Relaxed surfaces of SrAl2C2 (Fddd)

Miller indices refer to the conventional cell with roughly a = 6.4 Å, b = 9.1 Å, c = 9.5 Å. A slab's termination, or an adsorbate's site, needn't be the most stable one. Unless it was free, the lattice is the bulk crystal's, which may come from another functional.

A (101) slab (16 Al, 16 C and 8 Sr atoms), relaxed in r2SCAN:
40
Lattice="5.7543 0 0 0 9.1018 0 0 0 24.8425" pbc="T T F"
Al 3.365 3.557 7.963
Al 0.488 5.544 7.963
Sr 1.626 1.086 8.2
Sr 4.503 8.016 8.2
C 4.295 1.847 8.392
C 1.418 7.255 8.392
C 1.552 3.98 8.541
C 4.429 5.122 8.541
Al 5.502 3.314 9.196
Al 2.625 5.788 9.196
Al 4.277 1.13 10.316
Al 1.399 7.971 10.316
C 2.47 0.513 11.017
C 5.348 8.589 11.017
C 5.369 2.792 11.129
C 2.491 6.31 11.129
Sr 2.524 3.416 11.154
Sr 5.401 5.686 11.154
Al 0.678 1.145 11.75
Al 3.555 7.957 11.75
Al 5.432 3.406 13.093
Al 2.555 5.696 13.093
Sr 3.586 1.135 13.689
C 0.742 1.759 13.713
C 3.619 7.343 13.713
Sr 0.709 7.967 13.689
C 3.64 4.038 13.826
C 0.763 5.064 13.826
Al 1.834 3.421 14.527
Al 4.711 5.681 14.527
Al 0.608 1.237 15.646
Al 3.485 7.865 15.646
C 4.558 0.571 16.301
C 1.681 8.531 16.301
C 1.815 2.704 16.45
C 4.692 6.398 16.45
Sr 4.484 3.465 16.642
Sr 1.607 5.637 16.642
Al 2.745 0.994 16.879
Al 5.622 8.108 16.879

A (111) slab (12 Al, 12 C and 6 Sr atoms), relaxed in r2SCAN:
30
Lattice="5.5736 0 0 -1.8578 5.4462 0 0 0 28.0579" pbc="T T F"
Sr 4.146 1.132 7.608
C 2.701 3.455 8.122
Al 1.463 2.04 8.524
C 1.832 0.244 9.169
Al -1.328 4.089 9.201
Al 1.418 4.318 9.452
C 0.021 2.664 9.728
Al 0.426 0.865 10.657
C 2.82 4.788 10.833
Sr 3.242 1.967 11.135
Sr 0.452 3.981 12.295
C 0.891 1.05 12.628
Al 3.24 4.924 12.838
C 3.67 3.15 13.752
Al 2.326 1.554 13.982
Al -0.469 1.734 14.076
C 3.761 0.137 14.306
Al 2.334 3.809 15.219
C 0.967 2.237 15.43
Sr -0.453 4.753 15.763
Sr 4.189 1.32 16.923
C 2.753 3.945 17.225
Al 1.431 2.422 17.401
C 1.836 0.624 18.33
Al -1.419 4.416 18.605
C 0.025 3.043 18.889
Al 1.327 4.644 18.857
Al 0.395 1.247 19.534
C 2.872 5.278 19.936
Sr 3.285 2.156 20.45

A (011) slab (16 Al, 16 C and 8 Sr atoms), relaxed in r2SCAN:
40
Lattice="6.4357 0 0 0 6.5931 0 0 0 28.5715" pbc="T T F"
Sr 0.5 0.874 7.907
Al 5.589 4.744 8.849
Al 3.981 1.542 8.872
C 4.284 6.192 9.047
C 5.491 2.783 9.055
C 2.251 1.756 9.775
C 0.862 5.154 9.788
Al 0.854 3.138 10.011
Al 2.449 6.325 10.007
Sr 5.797 0.763 11.124
Sr 3.853 4.008 11.063
Al 2.413 1.589 11.883
Al 0.788 4.921 11.884
C 0.876 2.896 12.208
C 2.37 6.163 12.205
C 4.057 1.98 13.067
C 5.603 5.279 13.081
Al 5.644 3.232 13.388
Al 4.015 6.514 13.39
Sr 0.798 0.86 14.302
Sr 2.42 4.144 14.269
Al 4.009 1.772 15.183
Al 5.638 5.083 15.182
C 5.596 3.024 15.504
C 4.051 6.318 15.49
C 2.342 2.108 16.363
C 0.848 5.434 16.367
Al 2.43 0.083 16.687
Al 0.805 3.414 16.689
Sr 3.856 4.241 17.447
Sr 5.8 0.996 17.508
Al 2.364 1.866 18.561
Al 0.769 5.272 18.565
C 0.967 3.248 18.796
C 2.356 6.443 18.783
C 4.162 2.221 19.517
C 5.37 5.405 19.524
Al 4.064 0.26 19.723
Al 5.673 3.462 19.699
Sr 2.718 4.13 20.664

A (010) slab (24 Al, 24 C and 12 Sr atoms), relaxed in r2SCAN with the first 22 atoms held:
60
Lattice="5.7543 0 0 -1.4434 10.6707 0 0 0 29.0528" pbc="T T F"
C 3.416 1.334 12.251
C -0.183 6.669 12.251
Al 5.226 0.614 12.87
Al 1.606 2.054 12.87
Sr 4.494 4.002 12.87
Al 1.627 5.95 12.87
Al 3.761 7.389 12.87
Sr 0.895 9.337 12.87
C 1.617 4.002 13.489
C 3.772 9.337 13.489
C 0.539 1.334 14.526
C 2.694 6.669 14.526
Sr 3.416 1.334 15.146
Al 0.55 3.282 15.146
Al 2.684 4.721 15.146
Sr -0.183 6.669 15.146
Al 2.705 8.617 15.146
Al -0.915 10.057 15.146
C 4.494 4.002 15.765
C 0.895 9.337 15.765
C 1.617 4.002 16.802
C 3.772 9.337 16.802
Sr 0.466 1.24 7.927
Sr 2.771 6.766 7.927
C 3.774 9.338 8.037
Al 3.473 3.265 8.315
Al -0.239 4.738 8.314
Al -0.285 8.532 8.432
Al 2.078 10.143 8.432
C 3.339 1.385 8.939
C -0.107 6.619 8.937
C 0.896 9.337 9.94
C 4.494 4.002 10.056
Al 2.282 0.651 10.562
Al 4.501 2.048 10.586
Sr 1.616 4.002 10.618
Al 4.487 5.956 10.586
Al 0.95 7.351 10.563
Sr 3.773 9.336 10.683
C 0.525 1.337 11.22
C 2.708 6.666 11.22
Sr 0.548 1.324 17.334
Al -0.167 4.71 17.427
Sr 2.737 6.67 17.418
Al -0.212 8.636 17.431
Al 3.366 3.32 17.467
Al 2.036 10.011 17.48
C -0.199 6.674 17.97
C 3.452 1.331 18.095
C 4.427 4.049 19.076
C 0.93 9.307 19.09
Al 2.251 0.553 19.579
Al 4.644 2.165 19.583
Al 0.797 7.418 19.637
Al 4.625 5.893 19.723
C 0.588 1.394 20.011
Sr 1.548 3.96 20.119
C 2.655 6.661 20.117
Sr 3.933 9.529 20.24
C 3.334 7.08 21.118
